Relaxed structures: Cmc21 WP2(111) on P-4m2 AlInP2(100) [zincblende (110)]

4 cells of WP2(111) on 6 of AlInP2(100), with [10-1] along [010]; the film is strained by +2.2% and −1.2% in the plane and +0.1% along its normal. The learned potential PET-MAD placed the film on the substrate, for up to three pairs of terminations. DFT then relaxed up to 6 Å on each side of the interface, with the rest of the substrate held and the rest of the film rigid, and the same atoms of each slab alone.

The interface (30 Al, 30 In, 140 P and 40 W atoms), relaxed in r2SCAN+rVV10:
240
Lattice="-11.9988 0 0 -3.9996 -11.3759 0 0 0 44.8" pbc="T T F"
P -12.002 -9.929 6.648
P -8.002 -9.929 6.648
P -4.002 -9.929 6.648
P -12.002 -4.241 6.648
P -8.002 -4.241 6.648
P -4.002 -4.241 6.648
Al -14.001 -8.902 7.322
Al -10.001 -8.902 7.322
Al -6.002 -8.902 7.322
Al -10.001 -3.214 7.322
Al -6.002 -3.214 7.322
Al -2.002 -3.214 7.322
In -11.997 -11.355 8.773
In -7.998 -11.355 8.773
In -3.998 -11.355 8.773
In -11.997 -5.667 8.773
In -7.998 -5.667 8.773
In -3.998 -5.667 8.773
P -13.998 -7.213 8.94
P -9.999 -7.213 8.94
P -5.999 -7.213 8.94
P -9.999 -1.525 8.94
P -5.999 -1.525 8.94
P -2 -1.525 8.94
P -11.998 -9.85 10.86
P -7.998 -9.85 10.86
P -3.999 -9.85 10.86
Al -13.997 -8.547 10.917
Al -9.998 -8.547 10.917
Al -5.998 -8.547 10.917
P -11.998 -4.162 10.86
P -7.998 -4.162 10.86
P -3.999 -4.162 10.86
Al -9.998 -2.859 10.917
Al -5.998 -2.859 10.917
Al -1.999 -2.859 10.917
P -13.999 -7.238 12.889
P -9.999 -7.238 12.889
P -5.999 -7.238 12.889
In -11.999 -5.688 12.889
In -7.999 -5.688 12.889
In -4 -5.688 12.889
P -9.999 -1.55 12.889
P -5.999 -1.55 12.889
P -2 -1.55 12.889
In -7.999 0 12.889
In -4 0 12.889
In 0 0 12.889
P -11.999 -9.826 14.889
P -7.999 -9.826 14.889
P -4 -9.826 14.889
Al -13.999 -8.532 14.889
Al -9.999 -8.532 14.889
Al -5.999 -8.532 14.889
P -11.999 -4.138 14.889
P -7.999 -4.138 14.889
P -4 -4.138 14.889
Al -9.999 -2.844 14.889
Al -5.999 -2.844 14.889
Al -2 -2.844 14.889
P -13.999 -7.238 16.888
P -9.999 -7.238 16.888
P -5.999 -7.238 16.888
In -11.999 -5.688 16.888
In -7.999 -5.688 16.888
In -4 -5.688 16.888
P -9.999 -1.55 16.888
P -5.999 -1.55 16.888
P -2 -1.55 16.888
In -7.999 0 16.888
In -4 0 16.888
In 0 0 16.888
P -11.999 -9.826 18.888
P -7.999 -9.826 18.888
P -4 -9.826 18.888
Al -13.999 -8.532 18.888
Al -9.999 -8.532 18.888
Al -5.999 -8.532 18.888
P -11.999 -4.138 18.888
P -7.999 -4.138 18.888
P -4 -4.138 18.888
Al -9.999 -2.844 18.888
Al -5.999 -2.844 18.888
Al -2 -2.844 18.888
P -6.078 -1.468 20.771
P -1.951 -1.492 20.831
In -4.008 -0.065 20.832
In -15.936 -11.341 20.93
P -13.969 -7.239 20.88
P -10.073 -7.177 20.867
P -6.012 -7.217 20.875
In -8.021 -5.686 20.937
In -3.97 -5.726 20.883
P -9.955 -1.563 20.917
In -12.057 -11.266 20.977
In -12.052 -5.596 20.955
Al -6.012 -2.88 22.614
P -8.113 -9.82 22.72
Al -6.073 -8.649 22.759
Al -10.055 -8.542 22.798
P -4.001 -4.065 22.776
P -3.977 -9.739 22.906
P -12.064 -3.999 22.942
Al -9.984 -2.898 22.898
Al -2.104 -2.608 22.897
Al -14.029 -8.345 22.982
P -12.091 -9.791 23.084
P -7.926 -4.228 23.052
P -5.941 -1.503 24.481
P -9.627 -7.263 24.78
P -13.873 -6.797 24.813
P -2.393 -1.194 24.809
P -10.281 -1.614 24.889
In -4.229 -11.109 25.029
P -6.257 -7.851 25.001
In -11.599 -5.419 25.02
In -6.498 -5.272 25.016
In -8.383 -10.805 25.054
In -7.926 -0.034 25.139
In -3.461 -4.715 25.195
P -5.423 -2.395 26.408
P -10.517 -8.166 26.512
P -4.568 -8.151 26.458
P -11.448 -2.514 26.547
W -8.09 -8.006 26.781
W -14.194 -7.989 26.955
W -3.055 -2.344 26.959
W -9.134 -2.228 27.061
P -12.654 -9.877 27.321
P -7.671 -4.152 27.309
P -6.612 -9.925 27.438
P -1.584 -4.228 27.392
P -11.986 -6.948 27.594
P -6.915 -1.247 27.601
P -0.949 -1.235 27.593
W -10.159 -10.239 27.67
W -4.211 -10.215 27.74
P -5.971 -6.912 27.684
W -11.198 -4.58 27.725
W -5.218 -4.544 27.669
P -8.991 -5.814 27.763
P -2.957 -5.861 27.916
P -3.965 -0.199 27.877
P -9.996 -0.116 27.891
P -8.811 -8.753 29.087
P -3.847 -3.048 29.114
P -14.843 -8.713 29.156
P -9.815 -3.024 29.166
W -12.365 -8.583 29.462
W -6.352 -8.578 29.49
W -7.337 -2.888 29.472
W -1.34 -2.897 29.462
P -4.92 -10.569 30.033
P -10.928 -10.542 29.991
P -11.923 -4.879 30.018
P -5.931 -4.867 29.997
P -10.227 -7.554 30.224
W -14.438 -10.864 30.305
W -8.43 -10.889 30.265
P -4.236 -7.531 30.276
W -9.424 -5.205 30.266
W -3.441 -5.186 30.277
P -5.236 -1.853 30.262
P -11.238 -1.846 30.274
P -13.262 -6.487 30.515
P -7.271 -6.476 30.502
P -8.262 -0.786 30.511
P -2.269 -0.795 30.504
P -13.078 -9.376 31.713
P -7.089 -9.378 31.705
P -8.087 -3.697 31.701
P -2.082 -3.687 31.703
W -10.61 -9.196 32.073
W -4.61 -9.196 32.073
W -11.61 -3.508 32.073
W -5.61 -3.508 32.073
P -15.171 -11.179 32.638
P -9.171 -11.179 32.638
P -10.171 -5.491 32.638
P -4.171 -5.491 32.638
P -14.483 -8.188 32.852
P -8.484 -8.188 32.852
W -13.671 -5.835 32.885
W -7.671 -5.835 32.885
P -9.484 -2.5 32.852
P -3.485 -2.5 32.852
W -8.671 -0.147 32.885
W -2.672 -0.147 32.885
P -11.515 -7.119 33.115
P -5.515 -7.119 33.115
P -6.515 -1.431 33.115
P -0.516 -1.431 33.115
P -11.347 -9.997 34.307
P -5.347 -9.997 34.307
P -12.347 -4.309 34.307
P -6.347 -4.309 34.307
W -14.87 -9.823 34.666
W -8.87 -9.823 34.666
W -9.87 -4.135 34.666
W -3.871 -4.135 34.666
P -8.45 -6.124 35.217
P -2.451 -6.124 35.217
P -9.45 -0.436 35.217
P -3.451 -0.436 35.217
P -12.745 -8.787 35.452
P -6.746 -8.787 35.452
W -11.957 -6.436 35.484
W -5.957 -6.436 35.484
P -7.746 -3.099 35.452
P -1.746 -3.099 35.452
W -6.957 -0.748 35.484
W -0.958 -0.748 35.484
P -9.805 -7.742 35.657
P -3.806 -7.742 35.657
P -10.805 -2.054 35.657
P -4.806 -2.054 35.657
P -15.583 -10.592 37.037
P -9.584 -10.592 37.037
P -10.584 -4.904 37.037
P -4.584 -4.904 37.037
W -13.136 -10.384 37.208
W -7.136 -10.384 37.208
W -8.136 -4.696 37.208
W -2.137 -4.696 37.208
W -10.206 -7.145 37.846
W -4.207 -7.145 37.846
W -11.206 -1.457 37.846
W -5.207 -1.457 37.846
P -12.698 -6.652 37.919
P -6.699 -6.652 37.919
P -7.699 -0.964 37.919
P -1.699 -0.964 37.919
P -11.082 -9.307 37.992
P -5.083 -9.307 37.992
P -12.082 -3.619 37.992
P -6.083 -3.619 37.992
P -14.074 -8.324 38.211
P -8.075 -8.324 38.211
P -9.075 -2.636 38.211
P -3.075 -2.636 38.211

The strained slab of Cmc21 WP2(111) alone (80 P and 40 W atoms), relaxed in r2SCAN+rVV10:
120
Lattice="-11.9988 0 0 -3.9996 -11.3759 0 0 0 25.6" pbc="T T F"
P -10.474 -8.186 6.928
P -4.474 -8.186 6.928
P -11.474 -2.498 6.928
P -5.474 -2.498 6.928
W -14.251 -7.974 7.571
W -8.252 -7.974 7.571
W -9.252 -2.286 7.571
W -3.252 -2.286 7.571
P -12.675 -9.835 7.845
P -6.676 -9.835 7.845
P -12.077 -6.856 7.799
P -6.077 -6.856 7.799
P -7.676 -4.147 7.845
P -1.676 -4.147 7.845
P -7.077 -1.168 7.799
P -1.078 -1.168 7.799
W -10.261 -10.178 8.211
W -4.262 -10.178 8.211
W -11.261 -4.49 8.211
W -5.262 -4.49 8.211
P -9.05 -5.787 8.293
P -3.05 -5.787 8.293
P -10.05 -0.099 8.293
P -4.05 -0.099 8.293
P -14.884 -8.649 9.654
P -8.885 -8.649 9.654
P -9.885 -2.961 9.654
P -3.885 -2.961 9.654
W -12.384 -8.516 9.937
W -6.385 -8.516 9.937
W -7.385 -2.828 9.937
W -1.385 -2.828 9.937
P -10.982 -10.493 10.486
P -4.982 -10.493 10.486
P -11.982 -4.805 10.486
P -5.982 -4.805 10.486
P -10.312 -7.452 10.741
P -4.313 -7.452 10.741
P -11.312 -1.764 10.741
P -5.313 -1.764 10.741
W -14.468 -10.809 10.764
W -8.468 -10.809 10.764
W -9.468 -5.121 10.764
W -3.469 -5.121 10.764
P -13.321 -6.418 10.975
P -7.322 -6.418 10.975
P -8.322 -0.73 10.975
P -2.322 -0.73 10.975
P -13.127 -9.303 12.174
P -7.127 -9.303 12.174
P -8.127 -3.615 12.174
P -2.128 -3.615 12.174
W -10.661 -9.124 12.542
W -4.662 -9.124 12.542
W -11.661 -3.436 12.542
W -5.662 -3.436 12.542
P -15.222 -11.107 13.107
P -9.223 -11.107 13.107
P -10.223 -5.419 13.107
P -4.223 -5.419 13.107
P -14.535 -8.116 13.321
P -8.536 -8.116 13.321
P -9.536 -2.428 13.321
P -3.536 -2.428 13.321
W -13.723 -5.763 13.354
W -7.723 -5.763 13.354
W -8.723 -0.074 13.354
W -2.724 -0.074 13.354
P -11.566 -7.046 13.584
P -5.567 -7.046 13.584
P -6.567 -1.358 13.584
P -0.568 -1.358 13.584
P -11.398 -9.925 14.776
P -5.399 -9.925 14.776
P -12.398 -4.237 14.776
P -6.399 -4.237 14.776
W -14.921 -9.751 15.135
W -8.922 -9.751 15.135
W -9.922 -4.063 15.135
W -3.922 -4.063 15.135
P -8.502 -6.052 15.686
P -2.503 -6.052 15.686
P -9.502 -0.364 15.686
P -3.503 -0.364 15.686
P -12.797 -8.715 15.921
P -6.798 -8.715 15.921
P -7.798 -3.027 15.921
P -1.798 -3.027 15.921
W -12.008 -6.363 15.953
W -6.009 -6.363 15.953
W -7.009 -0.675 15.953
W -1.009 -0.675 15.953
P -9.857 -7.67 16.126
P -3.858 -7.67 16.126
P -10.857 -1.982 16.126
P -4.858 -1.982 16.126
P -15.635 -10.52 17.506
P -9.636 -10.52 17.506
P -10.635 -4.832 17.506
P -4.636 -4.832 17.506
W -13.188 -10.312 17.677
W -7.188 -10.312 17.677
W -8.188 -4.624 17.677
W -2.189 -4.624 17.677
W -10.258 -7.073 18.315
W -4.259 -7.073 18.315
W -11.258 -1.385 18.315
W -5.259 -1.385 18.315
P -12.75 -6.58 18.388
P -6.751 -6.58 18.388
P -7.75 -0.892 18.388
P -1.751 -0.892 18.388
P -11.134 -9.235 18.461
P -5.135 -9.235 18.461
P -12.134 -3.547 18.461
P -6.135 -3.547 18.461
P -14.126 -8.252 18.679
P -8.126 -8.252 18.679
P -9.126 -2.564 18.679
P -3.127 -2.564 18.679

The interface (30 Al, 30 In, 140 P and 40 W atoms), relaxed in r2SCAN+rVV10:
240
Lattice="-11.9988 0 0 -3.9996 -11.3759 0 0 0 44.8" pbc="T T F"
P -14.004 -7.439 6.792
P -10.004 -7.439 6.792
P -6.004 -7.439 6.792
P -10.004 -1.75 6.792
P -6.004 -1.75 6.792
P -2.005 -1.75 6.792
In -12.005 -6.11 7.374
In -8.005 -6.11 7.374
In -4.005 -6.11 7.374
In -12.005 -0.422 7.374
In -8.005 -0.422 7.374
In -4.005 -0.422 7.374
P -11.999 -9.848 8.929
P -8 -9.848 8.929
P -4 -9.848 8.929
Al -13.998 -8.556 8.88
Al -9.998 -8.556 8.88
Al -5.999 -8.556 8.88
P -11.999 -4.16 8.929
P -8 -4.16 8.929
P -4 -4.16 8.929
Al -9.998 -2.868 8.88
Al -5.999 -2.868 8.88
Al -1.999 -2.868 8.88
P -13.997 -7.271 10.922
P -9.998 -7.271 10.922
P -5.998 -7.271 10.922
P -9.998 -1.583 10.922
P -5.998 -1.583 10.922
P -1.999 -1.583 10.922
In -11.996 -5.705 10.97
In -7.997 -5.705 10.97
In -3.997 -5.705 10.97
In -11.997 -0.018 10.97
In -7.997 -0.018 10.97
In -3.997 -0.018 10.97
P -11.999 -9.826 12.938
P -7.999 -9.826 12.938
P -4 -9.826 12.938
Al -13.999 -8.532 12.938
Al -9.999 -8.532 12.938
Al -5.999 -8.532 12.938
P -11.999 -4.138 12.938
P -7.999 -4.138 12.938
P -4 -4.138 12.938
Al -9.999 -2.844 12.938
Al -5.999 -2.844 12.938
Al -2 -2.844 12.938
P -13.999 -7.238 14.938
P -9.999 -7.238 14.938
P -5.999 -7.238 14.938
In -11.999 -5.688 14.938
In -7.999 -5.688 14.938
In -4 -5.688 14.938
P -9.999 -1.55 14.938
P -5.999 -1.55 14.938
P -2 -1.55 14.938
In -7.999 0 14.938
In -4 0 14.938
In 0 0 14.938
P -11.999 -9.826 16.938
P -7.999 -9.826 16.938
P -4 -9.826 16.938
Al -13.999 -8.532 16.938
Al -9.999 -8.532 16.938
Al -5.999 -8.532 16.938
P -11.999 -4.138 16.938
P -7.999 -4.138 16.938
P -4 -4.138 16.938
Al -9.999 -2.844 16.938
Al -5.999 -2.844 16.938
Al -2 -2.844 16.938
P -13.999 -7.238 18.937
P -9.999 -7.238 18.937
P -5.999 -7.238 18.937
In -11.999 -5.688 18.937
In -7.999 -5.688 18.937
In -4 -5.688 18.937
P -9.999 -1.55 18.937
P -5.999 -1.55 18.937
P -2 -1.55 18.937
In -7.999 0 18.937
In -4 0 18.937
In 0 0 18.937
P -3.996 -9.79 20.911
P -8.059 -9.742 20.863
Al -13.97 -8.53 20.927
Al -10.073 -8.491 20.917
Al -6.017 -8.529 20.936
P -4.035 -4.142 20.932
Al -9.961 -2.877 20.921
Al -2.007 -2.878 20.897
Al -6.018 -2.837 20.933
P -12 -9.865 21.017
P -7.961 -4.18 20.973
P -11.99 -4.142 21.018
P -2.122 -1.412 22.718
In -8.156 -11.32 22.79
P -14.023 -7.113 22.834
P -10.043 -7.111 22.823
P -9.869 -1.488 22.832
In -11.968 -0.075 22.808
In -4.11 -5.728 22.896
In -7.95 -5.742 22.979
P -6.043 -1.623 22.976
P -6.008 -7.417 23.054
In -11.912 -11.264 23.195
In -12.055 -5.539 23.213
Al -13.996 -8.414 24.759
Al -2.215 -2.482 24.794
P -3.64 -10.151 24.941
Al -9.794 -8.205 24.896
Al -10.243 -2.438 24.923
P -8.146 -10.07 24.965
P -11.862 -9.334 24.991
Al -5.909 -9.011 24.965
P -3.866 -4.317 24.973
P -12.226 -3.613 25.027
P -8.906 -4.665 25.142
Al -5.393 -2.45 25.128
P -5.999 -6.446 26.232
P -1.135 -0.758 26.233
P -12.025 -6.421 26.282
P -7.041 -0.67 26.38
W -9.758 -6.224 26.877
W -3.773 -6.079 26.868
P -7.553 -4.909 26.914
W -10.846 -0.442 26.872
W -4.699 -0.425 26.855
P -14.3 -8.076 27.224
P -8.23 -8.062 27.296
P -9.277 -2.377 27.268
P -3.223 -2.383 27.277
P -12.658 -10.84 27.351
P -13.531 -5.177 27.393
P -6.516 -10.809 27.455
W -11.796 -8.518 27.566
W -5.825 -8.349 27.649
W -12.782 -2.818 27.593
W -6.801 -2.667 27.585
P -9.583 -9.704 27.775
P -3.674 -9.673 27.79
P -10.59 -4.061 27.8
P -4.609 -3.983 27.799
P -10.469 -6.956 29.039
P -4.42 -6.866 29.043
P -11.471 -1.232 28.997
P -5.404 -1.21 29.038
W -13.959 -6.796 29.335
W -8.97 -1.105 29.34
W -7.988 -6.806 29.389
W -2.929 -1.095 29.362
P -12.534 -8.777 29.886
P -6.54 -8.755 29.938
P -7.534 -3.069 29.896
P -1.524 -3.083 29.902
P -11.862 -5.736 30.145
P -5.881 -5.714 30.13
P -6.865 -0.047 30.131
W -10.044 -9.086 30.191
W -4.052 -9.05 30.192
W -11.048 -3.386 30.18
W -5.05 -3.369 30.192
P -0.837 -0.037 30.161
P -13.893 -10.367 30.39
P -7.874 -10.37 30.404
P -8.884 -4.685 30.379
P -2.883 -4.674 30.391
P -8.693 -7.569 31.6
P -2.686 -7.571 31.601
P -9.689 -1.883 31.591
P -3.683 -1.881 31.602
W -12.221 -7.393 31.966
W -6.222 -7.393 31.966
W -7.221 -1.705 31.966
W -1.222 -1.705 31.966
P -10.782 -9.377 32.532
P -4.783 -9.377 32.532
P -11.782 -3.689 32.532
P -5.783 -3.689 32.532
P -10.095 -6.385 32.745
P -4.096 -6.385 32.745
P -11.095 -0.698 32.745
P -5.096 -0.698 32.745
W -14.282 -9.72 32.778
W -8.283 -9.72 32.778
W -9.283 -4.032 32.778
W -3.283 -4.032 32.778
P -12.126 -11.004 33.008
P -6.127 -11.004 33.008
P -13.126 -5.316 33.008
P -7.127 -5.316 33.008
P -12.958 -8.194 34.2
P -6.959 -8.194 34.2
P -7.959 -2.506 34.2
P -1.959 -2.506 34.2
W -10.482 -8.02 34.559
W -4.482 -8.02 34.559
W -11.481 -2.332 34.559
W -5.482 -2.332 34.559
P -15.061 -10.01 35.11
P -9.062 -10.01 35.11
P -10.062 -4.322 35.11
P -4.062 -4.322 35.11
P -14.357 -6.984 35.345
P -8.357 -6.984 35.345
P -9.357 -1.296 35.345
P -3.358 -1.296 35.345
W -12.568 -10.321 35.377
W -6.569 -10.321 35.377
W -13.568 -4.633 35.377
W -7.568 -4.633 35.377
P -11.417 -5.939 35.55
P -5.417 -5.939 35.55
P -6.417 -0.252 35.55
P -0.418 -0.252 35.55
P -11.195 -8.79 36.93
P -5.196 -8.79 36.93
P -12.195 -3.102 36.93
P -6.196 -3.102 36.93
W -14.747 -8.581 37.101
W -8.748 -8.581 37.101
W -9.748 -2.893 37.101
W -3.748 -2.893 37.101
W -10.818 -11.031 37.739
W -4.818 -11.031 37.739
W -11.818 -5.343 37.739
W -5.818 -5.343 37.739
P -13.31 -10.537 37.812
P -7.31 -10.537 37.812
P -8.31 -4.849 37.812
P -2.311 -4.849 37.812
P -12.694 -7.505 37.885
P -6.694 -7.505 37.885
P -7.694 -1.817 37.885
P -1.695 -1.817 37.885
P -9.686 -6.521 38.104
P -3.687 -6.521 38.104
P -10.686 -0.833 38.104
P -4.686 -0.833 38.104
